Relaxed surfaces of Mg4Ta2O9 (P-3c1)

Miller indices refer to the conventional cell with roughly a = 5.2 Å, c = 14.0 Å. A slab's termination, or an adsorbate's site, needn't be the most stable one. Unless it was free, the lattice is the bulk crystal's, which may come from another functional.

A (10-12) slab with CO added as an adsorbate (1 C, 16 Mg, 37 O and 8 Ta atoms), relaxed in r2SCAN with the first 18 atoms held:
62
Lattice="5.1557 0 0 0 16.6304 0 0 0 23.553" pbc="T T F"
O 1.625 5.209 6.29
O 0.943 13.525 6.291
Mg 0.04 6.104 6.968
Mg 2.529 14.42 6.97
O 4.299 4.331 7.36
O 3.425 12.647 7.361
O 3.485 6.989 7.512
O 4.239 15.304 7.513
Ta 2.637 5.117 7.803
Ta 5.087 13.432 7.803
O 0.691 1.081 8.511
Mg 0.067 3.027 8.489
O 1.877 9.397 8.51
Mg 2.501 11.342 8.489
O 1.123 6.475 8.566
O 1.445 14.79 8.567
O 1.912 3.592 8.777
O 0.656 11.906 8.777
Ta 2.6 7.774 9.176
Ta 5.122 16.088 9.179
Mg 2.436 1.756 9.358
Mg 0.13 10.074 9.36
O 3.425 0.093 9.837
O 3.327 5.785 9.751
O 4.297 8.407 9.837
O 4.395 14.1 9.751
O 4.199 2.823 10.172
O 3.532 11.134 10.167
Mg 0.041 6.36 10.283
Mg 2.525 14.673 10.286
Mg 2.618 4.203 10.768
Mg 5.105 12.523 10.771
O 1.621 7.743 10.882
O 0.942 16.055 10.885
O 1.719 2.158 11.217
O 0.854 10.47 11.218
O 0.75 4.781 11.304
O 1.817 13.087 11.298
Mg 2.705 0.491 11.695
Mg 5.018 8.808 11.693
Ta 0.021 2.788 11.877
Ta 2.552 11.111 11.872
O 4.491 6.974 12.276
O 3.222 15.288 12.273
O 4.456 1.165 12.544
O 3.702 4.09 12.487
O 4.023 12.412 12.484
Mg 2.646 7.539 12.559
O 3.276 9.486 12.555
Mg 5.071 15.837 12.566
Ta 0.061 5.448 13.248
Ta 2.5 13.763 13.254
O 0.908 3.577 13.542
O 1.687 11.88 13.548
O 1.721 6.237 13.693
O 0.83 14.523 13.693
Mg 2.618 4.461 14.081
Mg 5.091 12.719 14.117
O 4.203 5.359 14.762
O 3.507 13.707 14.769
C 4.159 11.017 15.471
O 3.514 10.351 16.102

A (10-12) slab with H2O added as an adsorbate (2 H, 16 Mg, 37 O and 8 Ta atoms), relaxed in r2SCAN with the first 18 atoms held:
63
Lattice="5.1557 0 0 0 16.6304 0 0 0 23.553" pbc="T T F"
O 1.625 5.209 6.29
O 0.943 13.525 6.291
Mg 0.04 6.104 6.968
Mg 2.529 14.42 6.97
O 4.299 4.331 7.36
O 3.425 12.647 7.361
O 3.485 6.989 7.512
O 4.239 15.304 7.513
Ta 2.637 5.117 7.803
Ta 5.087 13.432 7.803
O 0.691 1.081 8.511
Mg 0.067 3.027 8.489
O 1.877 9.397 8.51
Mg 2.501 11.342 8.489
O 1.123 6.475 8.566
O 1.445 14.79 8.567
O 1.912 3.592 8.777
O 0.656 11.906 8.777
Ta 2.603 7.769 9.194
Ta 5.124 16.09 9.177
Mg 2.445 1.763 9.368
Mg 0.135 10.046 9.36
O 3.321 5.784 9.748
O 4.396 14.1 9.757
O 3.427 0.081 9.852
O 4.293 8.401 9.869
O 3.554 11.156 10.127
O 4.189 2.813 10.167
Mg 0.026 6.383 10.288
Mg 2.529 14.688 10.285
Mg 5.128 12.517 10.748
Mg 2.601 4.217 10.77
O 1.615 7.742 10.895
O 0.951 16.047 10.887
O 1.707 2.153 11.218
O 0.881 10.495 11.175
O 0.721 4.783 11.307
O 1.821 13.102 11.32
Mg 2.702 0.496 11.707
Mg 5.09 8.802 11.791
Ta 2.582 11.117 11.801
Ta 0.009 2.784 11.88
O 4.411 6.967 12.308
O 3.219 15.286 12.324
O 4.451 1.152 12.545
O 3.672 4.067 12.488
O 3.342 9.553 12.505
O 4.021 12.428 12.463
Mg 2.567 7.643 12.648
Mg 5.078 15.842 12.563
Ta 0.007 5.446 13.24
Ta 2.505 13.74 13.251
O 0.873 3.558 13.541
O 1.64 11.807 13.558
O 1.667 6.216 13.711
O 0.991 8.977 13.685
O 0.836 14.514 13.693
H 1.242 9.908 13.892
Mg 2.574 4.455 14.07
Mg 5.1 12.758 14.063
H 0.603 8.567 14.465
O 4.16 5.349 14.767
O 3.502 13.603 14.774

A (10-12) slab with H2O added as an adsorbate (2 H, 16 Mg, 37 O and 8 Ta atoms), relaxed in r2SCAN with the first 18 atoms held:
63
Lattice="5.1557 0 0 0 16.6304 0 0 0 23.553" pbc="T T F"
O 1.625 5.209 6.29
O 0.943 13.525 6.291
Mg 0.04 6.104 6.968
Mg 2.529 14.42 6.97
O 4.299 4.331 7.36
O 3.425 12.647 7.361
O 3.485 6.989 7.512
O 4.239 15.304 7.513
Ta 2.637 5.117 7.803
Ta 5.087 13.432 7.803
O 0.691 1.081 8.511
Mg 0.067 3.027 8.489
O 1.877 9.397 8.51
Mg 2.501 11.342 8.489
O 1.123 6.475 8.566
O 1.445 14.79 8.567
O 1.912 3.592 8.777
O 0.656 11.906 8.777
Ta 2.6 7.775 9.176
Ta 5.124 16.087 9.175
Mg 2.439 1.755 9.359
Mg 0.124 10.079 9.359
O 3.328 5.781 9.75
O 3.427 0.087 9.844
O 4.297 8.403 9.836
O 4.403 14.104 9.759
O 4.197 2.818 10.168
O 3.538 11.144 10.168
Mg 0.041 6.357 10.282
Mg 2.533 14.682 10.271
Mg 2.617 4.202 10.765
Mg 5.101 12.517 10.797
O 1.622 7.733 10.883
O 0.951 16.062 10.878
O 1.717 2.157 11.215
O 0.863 10.46 11.201
O 0.748 4.774 11.304
O 1.829 13.106 11.282
Mg 2.695 0.491 11.699
Mg 5.028 8.8 11.69
Ta 0.019 2.787 11.873
Ta 2.558 11.085 11.882
O 4.494 6.964 12.275
O 3.208 15.288 12.302
O 4.45 1.163 12.539
O 3.701 4.085 12.484
O 3.282 9.464 12.544
O 4.015 12.401 12.528
Mg 5.059 15.843 12.533
Mg 2.65 7.529 12.559
Ta 0.06 5.442 13.25
Ta 2.449 13.741 13.211
O 0.906 3.567 13.542
O 1.624 11.867 13.471
O 1.722 6.227 13.692
O 0.787 14.522 13.655
Mg 2.617 4.455 14.077
Mg 5.069 12.745 14.241
O 4.203 5.344 14.764
O 3.348 13.581 14.823
H 1.923 12.927 15.787
O 0.993 12.688 16.031
H 0.74 13.291 16.734

A (10-12) slab with H2O added as an adsorbate (2 H, 16 Mg, 37 O and 8 Ta atoms), relaxed in r2SCAN with the first 18 atoms held:
63
Lattice="5.1557 0 0 0 16.6304 0 0 0 23.553" pbc="T T F"
O 1.625 5.209 6.29
O 0.943 13.525 6.291
Mg 0.04 6.104 6.968
Mg 2.529 14.42 6.97
O 4.299 4.331 7.36
O 3.425 12.647 7.361
O 3.485 6.989 7.512
O 4.239 15.304 7.513
Ta 2.637 5.117 7.803
Ta 5.087 13.432 7.803
O 0.691 1.081 8.511
Mg 0.067 3.027 8.489
O 1.877 9.397 8.51
Mg 2.501 11.342 8.489
O 1.123 6.475 8.566
O 1.445 14.79 8.567
O 1.912 3.592 8.777
O 0.656 11.906 8.777
Ta 2.599 7.774 9.176
Ta 5.12 16.085 9.195
Mg 2.432 1.731 9.365
Mg 0.125 10.077 9.365
O 4.401 14.099 9.749
O 3.327 5.786 9.755
O 4.297 8.398 9.847
O 3.432 0.088 9.873
O 4.171 2.841 10.13
O 3.535 11.129 10.167
Mg 0.039 6.371 10.285
Mg 2.541 14.697 10.29
Mg 2.597 4.203 10.748
Mg 5.123 12.532 10.769
O 1.618 7.734 10.885
O 0.953 16.056 10.893
O 1.689 2.18 11.182
O 0.861 10.467 11.216
O 0.747 4.788 11.319
O 1.847 13.096 11.307
Mg 5.022 8.809 11.703
Mg 2.638 0.486 11.794
Ta 5.142 2.804 11.806
Ta 2.559 11.098 11.877
O 4.5 6.971 12.313
O 3.314 15.279 12.31
O 4.387 1.238 12.513
O 3.7 4.115 12.465
O 3.274 9.468 12.543
O 4.053 12.381 12.488
Mg 2.645 7.53 12.562
Mg 0.003 15.952 12.643
Ta 2.564 13.756 13.242
Ta 0.059 5.431 13.253
O 1.698 11.87 13.543
O 0.92 3.508 13.557
O 1.58 0.633 13.688
O 1.725 6.21 13.694
O 0.904 14.528 13.713
H 1.316 1.551 13.918
Mg 2.619 4.451 14.061
Mg 5.152 12.765 14.07
H 1.949 0.197 14.465
O 4.213 5.301 14.773
O 3.567 13.662 14.769

A (10-12) slab with H2O added as an adsorbate (2 H, 16 Mg, 37 O and 8 Ta atoms), relaxed in r2SCAN with the first 18 atoms held:
63
Lattice="5.1557 0 0 0 16.6304 0 0 0 23.553" pbc="T T F"
O 1.625 5.209 6.29
O 0.943 13.525 6.291
Mg 0.04 6.104 6.968
Mg 2.529 14.42 6.97
O 4.299 4.331 7.36
O 3.425 12.647 7.361
O 3.485 6.989 7.512
O 4.239 15.304 7.513
Ta 2.637 5.117 7.803
Ta 5.087 13.432 7.803
O 0.691 1.081 8.511
Mg 0.067 3.027 8.489
O 1.877 9.397 8.51
Mg 2.501 11.342 8.489
O 1.123 6.475 8.566
O 1.445 14.79 8.567
O 1.912 3.592 8.777
O 0.656 11.906 8.777
Ta 2.599 7.775 9.176
Ta 5.123 16.087 9.175
Mg 2.439 1.756 9.359
Mg 0.125 10.078 9.36
O 3.426 0.087 9.845
O 3.327 5.782 9.75
O 4.296 8.405 9.837
O 4.4 14.104 9.759
O 4.195 2.819 10.167
O 3.533 11.148 10.172
Mg 0.04 6.36 10.282
Mg 2.529 14.681 10.274
Mg 2.615 4.203 10.765
Mg 5.097 12.518 10.799
O 1.62 7.735 10.883
O 0.948 16.061 10.878
O 1.714 2.157 11.214
O 0.856 10.463 11.204
O 0.746 4.776 11.303
O 1.822 13.108 11.287
Mg 2.689 0.49 11.698
Mg 5.022 8.804 11.693
Ta 0.016 2.787 11.873
Ta 2.551 11.09 11.885
O 4.491 6.967 12.277
O 3.201 15.289 12.303
O 4.445 1.164 12.539
O 3.699 4.086 12.483
O 3.275 9.468 12.546
O 4.007 12.404 12.53
Mg 5.053 15.844 12.532
Mg 2.646 7.531 12.561
Ta 0.058 5.442 13.248
Ta 2.441 13.745 13.218
O 0.904 3.568 13.541
O 1.62 11.866 13.477
O 1.719 6.227 13.692
O 0.778 14.524 13.66
Mg 2.614 4.455 14.075
Mg 5.056 12.742 14.235
O 4.201 5.344 14.763
O 3.344 13.589 14.83
H 1.877 12.928 15.818
O 0.942 12.705 16.044
H 0.65 13.383 16.659

A (10-12) slab (16 Mg, 36 O and 8 Ta atoms), relaxed in r2SCAN with the first 18 atoms held:
60
Lattice="5.1557 0 0 0 16.6304 0 0 0 23.553" pbc="T T F"
O 1.625 5.209 6.29
O 0.943 13.525 6.291
Mg 0.04 6.104 6.968
Mg 2.529 14.42 6.97
O 4.299 4.331 7.36
O 3.425 12.647 7.361
O 3.485 6.989 7.512
O 4.239 15.304 7.513
Ta 2.637 5.117 7.803
Ta 5.087 13.432 7.803
O 0.691 1.081 8.511
Mg 0.067 3.027 8.489
O 1.877 9.397 8.51
Mg 2.501 11.342 8.489
O 1.123 6.475 8.566
O 1.445 14.79 8.567
O 1.912 3.592 8.777
O 0.656 11.906 8.777
Ta 2.6 7.773 9.178
Ta 5.123 16.088 9.179
Mg 2.438 1.758 9.359
Mg 0.131 10.072 9.358
O 3.427 0.092 9.838
O 3.327 5.785 9.75
O 4.297 8.407 9.836
O 4.397 14.1 9.751
O 4.198 2.822 10.17
O 3.526 11.138 10.17
Mg 0.04 6.361 10.284
Mg 2.526 14.676 10.285
Mg 2.618 4.205 10.769
Mg 5.105 12.519 10.77
O 1.621 7.742 10.882
O 0.948 16.057 10.884
O 1.72 2.158 11.217
O 0.849 10.472 11.216
O 0.748 4.779 11.3
O 1.819 13.095 11.302
Mg 2.709 0.493 11.696
Mg 5.015 8.808 11.695
Ta 0.022 2.793 11.875
Ta 2.545 11.107 11.876
O 4.489 6.973 12.275
O 3.235 15.289 12.277
O 4.456 1.169 12.543
O 3.701 4.09 12.487
O 3.268 9.483 12.543
O 4.023 12.405 12.487
Mg 2.644 7.539 12.564
Mg 5.081 15.853 12.565
Ta 0.058 5.448 13.25
Ta 2.51 13.763 13.25
O 0.907 3.578 13.541
O 1.661 11.891 13.54
O 1.72 6.235 13.692
O 0.848 14.548 13.694
Mg 2.617 4.462 14.084
Mg 5.107 12.775 14.084
O 4.202 5.358 14.763
O 3.521 13.67 14.763
